Relaxed surfaces of La3CO2 (P-3m1)

Miller indices refer to the conventional cell with roughly a = 3.7 Å, c = 9.0 Å. A slab's termination, or an adsorbate's site, needn't be the most stable one. Unless it was free, the lattice is the bulk crystal's, which may come from another functional.

A (01-12) slab with La4 beyond the crystal's formula (8 C, 28 La and 16 O atoms), relaxed in r2SCAN:
52
Lattice="3.7671 0 0 0 22.4206 0 0 0 31.4981" pbc="T T F"
La 1.884 1.698 8.026
C 1.884 1.791 10.393
La 0 3.579 10.461
La 0 22.38 10.539
La 0 15.233 10.567
O 1.884 17.088 10.551
La 0 18.744 10.617
O 1.884 20.328 10.832
C 0 3.851 12.97
La 1.884 13.182 13.022
C 0 14.916 12.963
O 0 18.923 13
La 1.884 1.924 13.085
La 1.884 5.682 13.111
La 1.884 9.437 13.129
La 1.884 16.845 13.163
La 1.884 20.625 13.21
O 0 22.303 13.214
O 0 7.951 13.259
O 0 11.065 13.365
La 0 3.877 15.638
C 1.884 5.709 15.604
O 1.884 9.616 15.555
La 0 0.091 15.749
La 0 11.302 15.749
La 0 15.037 15.721
O 1.884 20.817 15.708
O 1.884 1.787 15.79
La 0 7.566 15.777
O 1.884 12.987 15.943
C 1.884 16.894 15.894
La 0 18.726 15.86
O 0 11.538 18.133
O 0 14.652 18.239
O 0 0.3 18.284
La 1.884 1.979 18.288
La 1.884 5.758 18.335
La 1.884 13.166 18.369
La 1.884 16.921 18.387
La 1.884 20.679 18.413
O 0 3.68 18.498
C 0 7.687 18.536
La 1.884 9.421 18.476
C 0 18.752 18.528
O 1.884 2.275 20.666
La 0 3.859 20.882
O 1.884 5.515 20.947
La 0 7.37 20.932
La 0 0.223 20.959
La 0 19.024 21.037
C 1.884 20.812 21.105
La 1.884 20.905 23.472

A (01-12) slab with La2 beyond the crystal's formula (8 C, 26 La and 16 O atoms), relaxed in r2SCAN:
50
Lattice="3.7671 0 0 0 22.4206 0 0 0 26.5675" pbc="T T F"
La 1.884 12.767 8.006
La 1.884 2.137 8.096
O 0 3.998 8.095
La 1.884 9.302 8.074
La 1.884 5.635 8.17
C 0 11.045 8.177
O 0 7.309 8.341
C 1.884 1.809 10.492
O 1.884 5.816 10.536
C 1.884 13.16 10.457
La 0 0.075 10.556
O 1.884 9.2 10.601
La 0 14.985 10.625
La 0 3.736 10.697
La 0 11.244 10.71
La 0 18.749 10.662
La 0 7.522 10.756
O 1.884 17.265 10.804
O 1.884 20.378 10.898
C 0 15.012 13.136
O 0 18.929 13.088
O 0 7.668 13.223
La 1.884 13.186 13.215
La 1.884 1.938 13.257
La 1.884 9.403 13.284
O 0 11.138 13.345
La 1.884 16.868 13.31
La 1.884 20.613 13.284
C 0 3.794 13.431
La 1.884 5.62 13.352
O 0 22.297 13.48
O 1.884 20.848 15.67
O 1.884 1.541 15.764
La 0 11.284 15.811
La 0 0.057 15.905
La 0 3.82 15.943
La 0 7.561 15.858
La 0 15.069 15.871
O 1.884 9.606 15.966
O 1.884 12.99 16.031
La 0 18.731 16.012
C 1.884 5.646 16.111
C 1.884 16.997 16.075
O 0 11.497 18.227
C 0 7.76 18.39
La 1.884 13.171 18.397
La 1.884 9.504 18.493
O 0 14.807 18.472
La 1.884 16.669 18.472
La 1.884 6.039 18.561

A (01-12) slab (5 C, 15 La and 10 O atoms), relaxed in r2SCAN:
30
Lattice="3.7671 0 0 0 11.2103 0 0 0 26.5675" pbc="T T F"
La 1.884 5.613 8.029
La 1.884 9.42 7.999
La 1.884 1.756 8.067
O 0 4.11 8.089
C 0 11.084 8.185
O 0 7.297 8.288
O 1.884 5.802 10.379
C 1.884 1.902 10.523
O 1.884 9.167 10.605
La 0 0.047 10.677
La 0 3.72 10.65
La 0 7.491 10.667
O 0 7.754 13.176
La 1.884 1.965 13.27
C 0 3.798 13.284
La 1.884 5.63 13.298
La 1.884 9.403 13.284
O 0 11.052 13.391
La 0 0.104 15.9
La 0 3.876 15.917
La 0 7.548 15.891
C 1.884 5.693 16.045
O 1.884 9.639 15.962
O 1.884 1.793 16.188
O 0 0.298 18.28
C 0 7.722 18.383
La 1.884 1.982 18.539
O 0 3.485 18.478
La 1.884 5.839 18.5
La 1.884 9.386 18.569

A (01-12) slab with La4O4 beyond the crystal's formula (3 C, 13 La and 10 O atoms), relaxed in r2SCAN:
26
Lattice="3.7671 0 0 0 11.2103 0 0 0 26.5675" pbc="T T F"
La 1.884 2.053 8.1
O 0 3.829 8.078
La 1.884 5.625 8.099
O 0 6.91 8.364
C 1.884 1.831 10.468
O 1.884 5.848 10.479
La 0 7.597 10.577
La 0 0.068 10.656
La 0 3.752 10.691
O 1.884 9.182 10.88
La 1.884 1.946 13.273
C 0 3.798 13.284
La 1.884 5.649 13.295
O 0 7.703 13.259
La 1.884 9.403 13.284
O 0 11.102 13.308
O 1.884 9.624 15.687
La 0 3.843 15.876
La 0 7.527 15.912
La 0 11.208 15.991
O 1.884 1.747 16.089
C 1.884 5.764 16.1
O 0 0.685 18.204
La 1.884 1.97 18.468
O 0 3.766 18.489
La 1.884 5.542 18.467

A (01-12) slab with La10O8 beyond the crystal's formula (6 C, 28 La and 20 O atoms), relaxed in r2SCAN:
54
Lattice="3.7671 0 0 0 22.4206 0 0 0 29.2204" pbc="T T F"
La 1.884 2.049 8.104
O 0 3.85 8.118
La 1.884 5.654 8.17
O 0 6.953 8.427
C 1.884 1.81 10.45
O 1.884 5.801 10.533
La 0 0.019 10.672
La 0 3.72 10.714
La 0 7.571 10.707
La 0 15.189 10.74
O 1.884 17.158 10.728
La 0 18.8 10.732
O 1.884 9.214 10.901
La 0 11.103 10.896
O 1.884 20.412 10.998
C 0 15.046 13.083
O 0 18.878 13.067
O 0 11.172 13.219
O 0 22.329 13.176
La 1.884 1.904 13.268
C 0 3.807 13.309
La 1.884 5.636 13.332
O 0 7.636 13.257
La 1.884 13.18 13.284
La 1.884 16.918 13.325
La 1.884 9.392 13.422
La 1.884 20.639 13.403
La 0 0.065 15.818
La 0 11.312 15.799
La 0 3.786 15.896
La 0 7.525 15.937
La 0 15.068 15.889
C 1.884 16.897 15.911
O 1.884 9.532 16.001
O 1.884 13.068 15.964
La 0 18.801 15.953
O 1.884 20.795 16.045
C 1.884 5.658 16.137
O 1.884 1.826 16.153
O 0 0.293 18.223
La 1.884 9.601 18.324
O 0 11.49 18.319
La 1.884 1.905 18.488
O 0 3.546 18.493
La 1.884 5.516 18.48
La 1.884 13.133 18.513
La 1.884 16.984 18.507
La 1.884 20.686 18.548
O 0 14.904 18.688
C 0 18.894 18.77
O 1.884 13.752 20.793
La 0 15.05 21.05
O 1.884 16.855 21.103
La 0 18.655 21.116

A (01-12) slab with La10O8 beyond the crystal's formula (6 C, 28 La and 20 O atoms), relaxed in r2SCAN:
54
Lattice="3.7671 0 0 0 22.4206 0 0 0 26.5675" pbc="T T F"
La 1.884 2.025 8.07
O 0 3.815 8.06
La 1.884 5.618 8.081
La 1.884 13.378 8.079
O 0 15.152 8.101
O 0 18.53 8.133
La 1.884 16.904 8.237
O 0 6.898 8.348
La 1.884 20.351 8.252
C 1.884 1.911 10.416
C 1.884 13.033 10.443
O 1.884 5.831 10.457
La 0 0.064 10.648
La 0 7.595 10.57
La 0 11.284 10.635
O 1.884 16.934 10.618
La 0 3.783 10.687
La 0 14.977 10.703
La 0 18.78 10.699
O 1.884 20.524 10.78
O 1.884 9.178 10.869
O 0 22.298 13.246
La 1.884 1.963 13.288
C 0 3.791 13.259
La 1.884 5.671 13.306
O 0 7.707 13.267
La 1.884 9.403 13.284
O 0 11.098 13.301
La 1.884 13.135 13.262
C 0 15.014 13.309
La 1.884 16.843 13.279
O 0 18.928 13.322
La 1.884 20.613 13.284
O 1.884 9.628 15.698
O 1.884 20.702 15.788
La 0 0.026 15.869
O 1.884 1.871 15.95
La 0 3.829 15.865
La 0 7.522 15.933
La 0 15.023 15.881
La 0 18.741 15.92
La 0 11.21 15.997
C 1.884 5.773 16.124
O 1.884 12.975 16.111
C 1.884 16.894 16.152
O 0 11.908 18.22
La 1.884 1.901 18.33
La 1.884 20.875 18.316
O 0 0.275 18.435
O 0 3.654 18.466
La 1.884 5.427 18.489
La 1.884 13.188 18.486
O 0 14.991 18.508
La 1.884 16.781 18.498

A (01-12) slab with C2La4 beyond the crystal's formula (10 C, 28 La and 16 O atoms), relaxed in r2SCAN:
54
Lattice="3.7671 0 0 0 22.4206 0 0 0 26.5675" pbc="T T F"
La 1.884 12.733 7.974
La 1.884 20.857 8.034
La 1.884 1.932 8.15
La 1.884 5.598 8.131
La 1.884 9.272 8.054
C 0 11.011 8.147
O 0 4.027 8.203
C 0 22.399 8.216
O 0 7.269 8.344
C 1.884 13.128 10.417
O 1.884 5.797 10.481
C 1.884 1.965 10.587
O 1.884 9.163 10.599
La 0 14.97 10.556
La 0 18.659 10.61
O 1.884 20.432 10.575
La 0 0.086 10.743
La 0 11.229 10.681
O 1.884 17.167 10.75
La 0 3.77 10.772
La 0 7.49 10.75
O 0 18.954 13.011
La 1.884 13.154 13.135
C 0 15.008 13.072
O 0 7.696 13.231
La 1.884 16.841 13.226
La 1.884 1.965 13.342
La 1.884 9.403 13.284
O 0 11.11 13.337
La 1.884 20.613 13.284
La 1.884 5.651 13.432
C 0 3.798 13.495
O 0 22.273 13.556
O 1.884 1.638 15.818
La 0 11.315 15.817
La 0 15.036 15.796
La 0 18.72 15.824
La 0 7.577 15.886
La 0 0.146 15.958
La 0 3.836 16.011
O 1.884 9.642 15.968
C 1.884 16.84 15.981
O 1.884 20.794 15.992
O 1.884 13.008 16.087
C 1.884 5.677 16.15
O 0 11.536 18.224
C 0 7.794 18.421
La 1.884 13.207 18.436
O 0 14.778 18.365
La 1.884 16.873 18.418
C 0 18.827 18.352
La 1.884 9.534 18.513
La 1.884 20.369 18.534
La 1.884 6.072 18.593

A (01-12) slab with C2La4 beyond the crystal's formula (6 C, 16 La and 8 O atoms), relaxed in r2SCAN:
30
Lattice="3.7671 0 0 0 11.2103 0 0 0 28.9633" pbc="T T F"
La 0 7.64 7.935
C 1.884 9.262 8.042
La 0 11.054 7.968
C 0 0.067 10.408
La 1.884 1.9 10.532
La 1.884 5.538 10.53
O 0 7.307 10.465
La 1.884 9.386 10.602
O 0 4.068 10.746
O 1.884 5.869 12.943
C 1.884 1.921 13.032
La 0 0.071 13.1
La 0 7.543 13.141
La 0 3.756 13.212
O 1.884 9.195 13.345
O 0 7.712 15.618
La 1.884 1.94 15.751
La 1.884 9.364 15.823
C 0 3.775 15.931
La 1.884 5.626 15.863
O 0 11.037 16.021
O 1.884 1.628 18.217
La 0 0.158 18.433
La 0 3.797 18.432
La 0 7.521 18.361
O 1.884 9.6 18.498
C 1.884 5.63 18.555
C 0 7.645 20.922
La 1.884 5.853 20.995
La 1.884 9.266 21.028

A (01-12) slab with C3La7 beyond the crystal's formula (6 C, 16 La and 6 O atoms), relaxed in r2SCAN:
28
Lattice="3.7671 0 0 0 11.2103 0 0 0 28.9633" pbc="T T F"
La 0 11.008 7.941
C 1.884 9.299 8.026
La 0 7.578 8.06
C 0 0.08 10.419
La 1.884 1.775 10.628
La 1.884 5.77 10.572
O 0 7.457 10.58
La 1.884 9.34 10.603
O 1.884 5.834 13.117
La 0 7.495 13.131
La 0 0.009 13.221
C 1.884 1.811 13.171
La 0 3.746 13.229
O 1.884 9.219 13.331
O 0 7.688 15.633
La 1.884 1.95 15.735
La 1.884 5.688 15.742
C 0 3.885 15.792
La 1.884 9.411 15.832
O 0 11.073 15.846
La 0 3.921 18.336
La 0 7.567 18.36
O 1.884 9.45 18.384
La 0 11.137 18.391
C 1.884 5.616 18.544
C 0 7.608 20.937
La 1.884 9.329 20.903
La 1.884 5.899 21.022
